Relaxed structures from a DFT study of HCl adsorbed on bare Si(111), with adatoms and rest atoms (2×2)

They can include metastable forms and reference structures, such as a clean host or a free molecule. Learned potentials proposed many of the starting structures, and made any amorphous part.

A slab (ClH13Si75), relaxed in r2SCAN+rVV10 with the first 36 atoms held:
89
Lattice="13.3149 0 0 -6.6574 11.531 0 0 0 27" pbc="T T F"
H 2.221 0.004 5
H 8.894 0.004 5.002
H 5.543 1.939 5.002
H 12.199 1.91 5.002
H 2.236 3.848 5.002
H 8.879 3.847 5
H -1.115 5.782 5.002
H 5.541 5.754 5.002
H -4.421 7.691 5.002
H 2.221 7.691 5
H -1.116 9.598 5.002
H 5.543 9.626 5.002
Si 2.219 0 6.497
Si 8.877 0 6.497
Si -1.11 1.922 6.497
Si 5.548 1.922 6.497
Si 2.219 3.844 6.497
Si 8.877 3.844 6.497
Si -1.11 5.766 6.497
Si 5.548 5.766 6.497
Si -4.438 7.687 6.497
Si 2.219 7.687 6.497
Si -1.11 9.609 6.497
Si 5.548 9.609 6.497
Si 0 0 7.282
Si 6.657 0 7.282
Si 3.329 1.922 7.282
Si 9.986 1.922 7.282
Si 0 3.844 7.282
Si 6.657 3.844 7.282
Si -3.329 5.766 7.282
Si 3.329 5.766 7.282
Si 0 7.687 7.282
Si 6.657 7.687 7.282
Si -3.329 9.609 7.282
Si 3.329 9.609 7.282
Si 0.069 0.002 9.626
Si 3.295 1.864 9.625
Si 9.953 1.986 9.627
Si 6.729 3.846 9.627
Si 9.951 5.705 9.624
Si 3.293 5.828 9.627
Si 0.071 7.689 9.624
Si 3.293 9.549 9.627
Si -3.359 9.664 9.624
Si 6.663 0.002 9.665
Si -0.001 3.849 9.667
Si 6.656 7.685 9.665
Si 11.094 0.001 10.068
Si 4.439 3.845 10.068
Si -2.215 7.681 10.072
Si 4.457 0 10.504
Si 1.101 1.939 10.512
Si 7.76 1.911 10.518
Si -2.204 3.847 10.521
Si 1.101 5.756 10.521
Si 7.76 5.781 10.519
Si 4.454 7.689 10.518
Si 1.102 9.624 10.519
Si 7.76 9.595 10.503
Si 11.092 0.013 12.336
Si 4.441 3.86 12.336
Si -2.217 7.696 12.334
Si 4.33 0.006 12.901
Si 1.161 1.841 12.916
Si 7.84 2.054 12.923
Si 10.951 3.861 12.926
Si 7.841 5.651 12.923
Si 1.173 5.901 12.927
Si 4.292 7.694 12.922
Si 1.179 9.492 12.923
Si -5.493 9.708 12.9
Si 8.981 0.006 13.45
Si 12.138 1.841 13.457
Si 5.497 2.029 13.452
Si 2.331 3.864 13.457
Si 5.497 5.684 13.45
Si -1.17 5.877 13.466
Si -4.322 7.69 13.456
Si -1.164 9.514 13.457
Si 5.486 9.71 13.452
Si 2.219 0.006 13.92
Si 8.875 3.852 14.034
Si 2.218 7.696 14.034
Si 11.092 0.004 14.736
Si 4.442 3.853 14.736
Si -2.243 7.73 14.752
H -4.011 10.747 15.764
Cl -3.584 9.956 16.831

A slab (ClH13Si75), relaxed in r2SCAN+rVV10 with the first 36 atoms held:
89
Lattice="13.3149 0 0 -6.6574 11.531 0 0 0 27" pbc="T T F"
H 2.221 0.004 5
H 8.894 0.004 5.002
H 5.543 1.939 5.002
H 12.199 1.91 5.002
H 2.236 3.848 5.002
H 8.879 3.847 5
H -1.115 5.782 5.002
H 5.541 5.754 5.002
H -4.421 7.691 5.002
H 2.221 7.691 5
H -1.116 9.598 5.002
H 5.543 9.626 5.002
Si 2.219 0 6.497
Si 8.877 0 6.497
Si -1.11 1.922 6.497
Si 5.548 1.922 6.497
Si 2.219 3.844 6.497
Si 8.877 3.844 6.497
Si -1.11 5.766 6.497
Si 5.548 5.766 6.497
Si -4.438 7.687 6.497
Si 2.219 7.687 6.497
Si -1.11 9.609 6.497
Si 5.548 9.609 6.497
Si 0 0 7.282
Si 6.657 0 7.282
Si 3.329 1.922 7.282
Si 9.986 1.922 7.282
Si 0 3.844 7.282
Si 6.657 3.844 7.282
Si -3.329 5.766 7.282
Si 3.329 5.766 7.282
Si 0 7.687 7.282
Si 6.657 7.687 7.282
Si -3.329 9.609 7.282
Si 3.329 9.609 7.282
Si 0.069 0.002 9.626
Si 3.295 1.865 9.623
Si 9.951 1.985 9.627
Si 6.729 3.845 9.627
Si 9.951 5.705 9.626
Si 3.294 5.829 9.626
Si 0.071 7.689 9.627
Si 3.294 9.549 9.627
Si -3.362 9.669 9.624
Si 6.664 0.002 9.663
Si 0 3.848 9.666
Si 6.657 7.686 9.666
Si 11.094 0.001 10.068
Si 4.439 3.846 10.068
Si -2.218 7.686 10.067
Si 4.459 0.002 10.499
Si 1.102 1.938 10.509
Si 7.76 1.911 10.52
Si -2.203 3.845 10.519
Si 1.103 5.755 10.519
Si 7.76 5.78 10.519
Si 4.455 7.689 10.519
Si 1.102 9.624 10.52
Si 7.76 9.596 10.51
Si 11.096 0.007 12.336
Si 4.447 3.852 12.334
Si -2.211 7.692 12.333
Si 4.324 0.005 12.889
Si 1.172 1.828 12.911
Si 7.839 2.048 12.926
Si 10.952 3.852 12.923
Si 7.841 5.644 12.923
Si 1.182 5.894 12.924
Si 4.295 7.689 12.923
Si 1.184 9.49 12.925
Si -5.486 9.71 12.913
Si 8.985 0.003 13.454
Si 12.147 1.835 13.452
Si 5.496 2.02 13.454
Si 2.336 3.854 13.454
Si 5.497 5.675 13.453
Si -1.162 5.864 13.452
Si -4.321 7.683 13.454
Si -1.16 9.52 13.452
Si 5.489 9.705 13.453
Si 2.225 0.004 13.945
Si 8.877 3.846 14.034
Si 2.22 7.691 14.034
Si 11.095 0.004 14.735
Si 4.444 3.837 14.736
Si -2.212 7.701 14.736
H -3.289 11.528 15.795
Cl -2.284 11.527 16.704

A slab (ClH13Si75), relaxed in r2SCAN+rVV10 with the first 36 atoms held:
89
Lattice="13.3149 0 0 -6.6574 11.531 0 0 0 27" pbc="T T F"
H 2.221 0.004 5
H 8.894 0.004 5.002
H 5.543 1.939 5.002
H 12.199 1.91 5.002
H 2.236 3.848 5.002
H 8.879 3.847 5
H -1.115 5.782 5.002
H 5.541 5.754 5.002
H -4.421 7.691 5.002
H 2.221 7.691 5
H -1.116 9.598 5.002
H 5.543 9.626 5.002
Si 2.219 0 6.497
Si 8.877 0 6.497
Si -1.11 1.922 6.497
Si 5.548 1.922 6.497
Si 2.219 3.844 6.497
Si 8.877 3.844 6.497
Si -1.11 5.766 6.497
Si 5.548 5.766 6.497
Si -4.438 7.687 6.497
Si 2.219 7.687 6.497
Si -1.11 9.609 6.497
Si 5.548 9.609 6.497
Si 0 0 7.282
Si 6.657 0 7.282
Si 3.329 1.922 7.282
Si 9.986 1.922 7.282
Si 0 3.844 7.282
Si 6.657 3.844 7.282
Si -3.329 5.766 7.282
Si 3.329 5.766 7.282
Si 0 7.687 7.282
Si 6.657 7.687 7.282
Si -3.329 9.609 7.282
Si 3.329 9.609 7.282
Si 0.07 0.002 9.624
Si 3.296 1.864 9.626
Si 9.953 1.985 9.627
Si 6.73 3.846 9.627
Si 9.952 5.706 9.626
Si 3.295 5.829 9.627
Si 0.072 7.689 9.626
Si 3.295 9.549 9.627
Si -3.36 9.669 9.624
Si 6.662 0.002 9.666
Si 0 3.848 9.666
Si 6.657 7.685 9.664
Si 11.096 0.001 10.068
Si 4.44 3.846 10.069
Si -2.216 7.687 10.068
Si 4.457 0.002 10.51
Si 1.102 1.939 10.51
Si 7.761 1.91 10.519
Si -2.203 3.846 10.519
Si 1.103 5.755 10.519
Si 7.761 5.781 10.52
Si 4.455 7.69 10.52
Si 1.103 9.624 10.519
Si 7.759 9.594 10.503
Si 11.098 0.004 12.335
Si 4.444 3.854 12.336
Si -2.216 7.69 12.334
Si 4.326 0.003 12.912
Si 1.168 1.828 12.912
Si 7.845 2.05 12.924
Si 10.953 3.852 12.922
Si 7.842 5.647 12.925
Si 1.181 5.897 12.924
Si 4.298 7.692 12.925
Si 1.186 9.489 12.924
Si -5.487 9.713 12.896
Si 8.989 0.003 13.451
Si 12.144 1.834 13.453
Si 5.501 2.025 13.453
Si 2.333 3.856 13.453
Si 5.498 5.679 13.453
Si -1.163 5.865 13.452
Si -4.326 7.689 13.456
Si -1.158 9.511 13.455
Si 5.495 9.705 13.457
Si 2.219 0.003 13.944
Si 8.879 3.849 14.034
Si 2.222 7.692 14.035
Si 4.443 3.849 14.736
Si -2.229 7.692 14.737
Si 4.447 11.528 14.736
H -4.897 10.552 15.828
Cl -5.299 9.659 16.765

A slab (ClH13Si75), relaxed in r2SCAN+rVV10 with the first 36 atoms held:
89
Lattice="13.3149 0 0 -6.6574 11.531 0 0 0 27" pbc="T T F"
H 2.221 0.004 5
H 8.894 0.004 5.002
H 5.543 1.939 5.002
H 12.199 1.91 5.002
H 2.236 3.848 5.002
H 8.879 3.847 5
H -1.115 5.782 5.002
H 5.541 5.754 5.002
H -4.421 7.691 5.002
H 2.221 7.691 5
H -1.116 9.598 5.002
H 5.543 9.626 5.002
Si 2.219 0 6.497
Si 8.877 0 6.497
Si -1.11 1.922 6.497
Si 5.548 1.922 6.497
Si 2.219 3.844 6.497
Si 8.877 3.844 6.497
Si -1.11 5.766 6.497
Si 5.548 5.766 6.497
Si -4.438 7.687 6.497
Si 2.219 7.687 6.497
Si -1.11 9.609 6.497
Si 5.548 9.609 6.497
Si 0 0 7.282
Si 6.657 0 7.282
Si 3.329 1.922 7.282
Si 9.986 1.922 7.282
Si 0 3.844 7.282
Si 6.657 3.844 7.282
Si -3.329 5.766 7.282
Si 3.329 5.766 7.282
Si 0 7.687 7.282
Si 6.657 7.687 7.282
Si -3.329 9.609 7.282
Si 3.329 9.609 7.282
Si 0.068 0.002 9.624
Si 3.295 1.864 9.626
Si 9.952 1.985 9.626
Si 6.73 3.846 9.627
Si 9.951 5.706 9.626
Si 3.294 5.829 9.627
Si 0.071 7.689 9.626
Si 3.294 9.549 9.626
Si -3.361 9.669 9.624
Si 6.661 0.002 9.666
Si -0.001 3.848 9.666
Si 6.656 7.685 9.663
Si 11.095 0.001 10.069
Si 4.44 3.846 10.068
Si -2.217 7.687 10.069
Si 4.456 0.001 10.511
Si 1.102 1.938 10.511
Si 7.761 1.91 10.519
Si -2.203 3.845 10.519
Si 1.103 5.754 10.519
Si 7.761 5.781 10.52
Si 4.454 7.69 10.52
Si 1.103 9.624 10.519
Si 7.758 9.594 10.5
Si 11.096 0.002 12.335
Si 4.443 3.853 12.336
Si -2.217 7.688 12.335
Si 4.326 0.002 12.913
Si 1.167 1.825 12.913
Si 7.844 2.049 12.924
Si 10.953 3.849 12.923
Si 7.842 5.646 12.925
Si 1.181 5.896 12.924
Si 4.298 7.693 12.925
Si 1.186 9.489 12.923
Si -5.489 9.712 12.892
Si 8.988 0.002 13.453
Si 12.144 1.831 13.455
Si 5.5 2.025 13.453
Si 2.332 3.854 13.453
Si 5.498 5.679 13.453
Si -1.164 5.863 13.453
Si -4.328 7.69 13.457
Si -1.158 9.51 13.455
Si 5.495 9.706 13.457
Si 2.219 -0.001 13.944
Si 8.878 3.848 14.034
Si 2.222 7.691 14.034
Si 4.442 3.85 14.735
Si -2.228 7.691 14.737
Si 4.446 11.526 14.737
H -5.002 10.55 15.808
Cl -5.504 9.677 16.715

A slab (ClH13Si75), relaxed in r2SCAN+rVV10 with the first 36 atoms held:
89
Lattice="13.3149 0 0 -6.6574 11.531 0 0 0 27" pbc="T T F"
H 2.221 0.004 5
H 8.894 0.004 5.002
H 5.543 1.939 5.002
H 12.199 1.91 5.002
H 2.236 3.848 5.002
H 8.879 3.847 5
H -1.115 5.782 5.002
H 5.541 5.754 5.002
H -4.421 7.691 5.002
H 2.221 7.691 5
H -1.116 9.598 5.002
H 5.543 9.626 5.002
Si 2.219 0 6.497
Si 8.877 0 6.497
Si -1.11 1.922 6.497
Si 5.548 1.922 6.497
Si 2.219 3.844 6.497
Si 8.877 3.844 6.497
Si -1.11 5.766 6.497
Si 5.548 5.766 6.497
Si -4.438 7.687 6.497
Si 2.219 7.687 6.497
Si -1.11 9.609 6.497
Si 5.548 9.609 6.497
Si 0 0 7.282
Si 6.657 0 7.282
Si 3.329 1.922 7.282
Si 9.986 1.922 7.282
Si 0 3.844 7.282
Si 6.657 3.844 7.282
Si -3.329 5.766 7.282
Si 3.329 5.766 7.282
Si 0 7.687 7.282
Si 6.657 7.687 7.282
Si -3.329 9.609 7.282
Si 3.329 9.609 7.282
Si 0.077 0.003 9.622
Si 6.634 0.017 9.644
Si 3.308 1.836 9.644
Si 9.974 2.001 9.638
Si -0.003 3.817 9.646
Si 6.72 3.842 9.615
Si 3.32 5.824 9.606
Si 9.983 5.751 9.642
Si -0.002 7.689 9.629
Si -3.34 9.639 9.646
Si 3.32 9.554 9.607
Si 6.639 7.701 9.678
Si 11.105 0.008 10.068
Si 4.436 3.832 10.068
Si -2.248 7.696 10.343
Si 1.116 5.738 10.365
Si 1.117 9.64 10.367
Si 1.112 1.928 10.528
Si 7.766 1.909 10.48
Si -2.189 3.879 10.546
Si 7.759 5.778 10.455
Si 7.764 9.607 10.501
Si 4.425 7.688 10.561
Si -2.197 11.502 10.581
Si 11.123 0.008 12.339
Si 4.44 3.817 12.339
Si 1.15 5.757 12.698
Si -2.207 7.691 12.655
Si 1.136 9.605 12.701
Si 7.723 5.753 12.83
Si 1.207 1.758 12.94
Si 7.789 1.963 12.878
Si -5.526 9.74 12.889
Si -2.15 3.91 12.978
Si 4.269 7.694 13.015
Si -2.281 11.451 13.023
Si 2.329 3.815 13.41
Si 2.355 11.518 13.413
Si 12.181 1.798 13.475
Si 5.468 2.004 13.471
Si 5.434 5.649 13.498
Si -4.447 7.717 13.501
Si 5.475 9.716 13.49
Si 8.902 3.884 13.634
Si -0.982 5.942 13.65
Si -1.002 9.457 13.649
Si 1.983 7.684 13.688
Si -4.42 11.485 14.041
Si 4.407 3.829 14.759
Si 4.426 11.528 14.759
H 8.819 3.88 15.125
Si -0.036 7.705 15.339
Cl -4.301 7.631 15.587
